Relaxed crystal structures

SnO2 (Pa-3), relaxed in PBE:
{"group": "Pa-3", "cell": {"a": 5.169}, "sites": [["Sn", "4a", 0, 0, 0], ["O", "8c", 0.3391, 0.3391, 0.3391]]}

MgSnO3 (R3c), relaxed in PBE:
{"group": "R3c", "cell": {"a": 5.306, "c": 14.207}, "sites": [["Mg", "6a", 0, 0, 0.286], ["Sn", "6a", 0, 0, -0.0044], ["O", "18b", 0.0351, 0.3645, 0.0598]]}

SnO2 (Pbcn), relaxed in PBE:
{"group": "Pbcn", "cell": {"a": 4.79, "b": 5.824, "c": 5.306}, "sites": [["Sn", "4c", 0, 0.1651, 0.25], ["O", "8d", 0.2699, 0.3929, 0.4218]]}

Sn2GeO6 (P42/mnm), relaxed in PBE:
{"group": "P4_2/mnm", "cell": {"a": 4.717, "c": 9.375}, "sites": [["Ge", "2a", 0, 0, 0], ["Sn", "4e", 0, 0, 0.3336], ["O", "4f", 0.2933, 0.2933, 0], ["O", "8j", 0.3128, 0.3128, 0.3434]]}

MnSn2O6 (P42/mnm), relaxed in PBE:
{"group": "P4_2/mnm", "cell": {"a": 4.699, "c": 9.391}, "sites": [["Mn", "2a", 0, 0, 0], ["Sn", "4e", 0, 0, 0.334], ["O", "4f", 0.2923, 0.2923, 0], ["O", "8j", 0.3136, 0.3136, 0.3436]]}

SnSiO3 (Pm-3m), relaxed in PBE:
{"group": "Pm-3m", "cell": {"a": 3.711}, "sites": [["Sn", "1b", 0.5, 0.5, 0.5], ["Si", "1a", 0, 0, 0], ["O", "3d", 0.5, 0, 0]]}

SnSiO3 (R3m), relaxed in PBE:
{"group": "R3m", "cell": {"a": 5.278, "c": 6.501}, "sites": [["Sn", "3a", 0, 0, 0.546], ["Si", "3a", 0, 0, 0.0298], ["O", "9b", 0.165, 0.33, 0.83]]}

AlSnO2N (Cc), relaxed in PBE:
{"group": "Cc", "cell": {"a": 8.939, "b": 5.232, "c": 5.49, "beta": 122.5}, "sites": [["Al", "4a", 0.286, 0.254, 0.858], ["Sn", "4a", 1.0003, 0.27, 1.0017], ["N", "4a", 0.0382, 0.6377, 0.1614], ["O", "4a", 0.2384, 0.0725, 0.1691], ["O", "4a", 0.8633, 0.0548, 0.1473]]}

TiSn2O6 (P42/mnm), relaxed in PBE:
{"group": "P4_2/mnm", "cell": {"a": 4.764, "c": 9.472}, "sites": [["Ti", "2a", 0, 0, 0], ["Sn", "4e", 0, 0, 0.3339], ["O", "4f", 0.297, 0.297, 0], ["O", "8j", 0.3099, 0.3099, 0.3404]]}

Sn2SiO6 (P42/mnm), relaxed in PBE:
{"group": "P4_2/mnm", "cell": {"a": 4.636, "c": 9.145}, "sites": [["Si", "2a", 0, 0, 0], ["Sn", "4e", 0, 0, 0.3338], ["O", "4f", 0.2831, 0.2831, 0], ["O", "8j", 0.3171, 0.3171, 0.3509]]}

BeSnO3 (R-3c), relaxed in PBE:
{"group": "R-3c", "cell": {"a": 4.948, "c": 14.777}, "sites": [["Be", "6a", 0, 0, 0.25], ["Sn", "6b", 0, 0, 0], ["O", "18e", 0.3152, 0, 0.25]]}
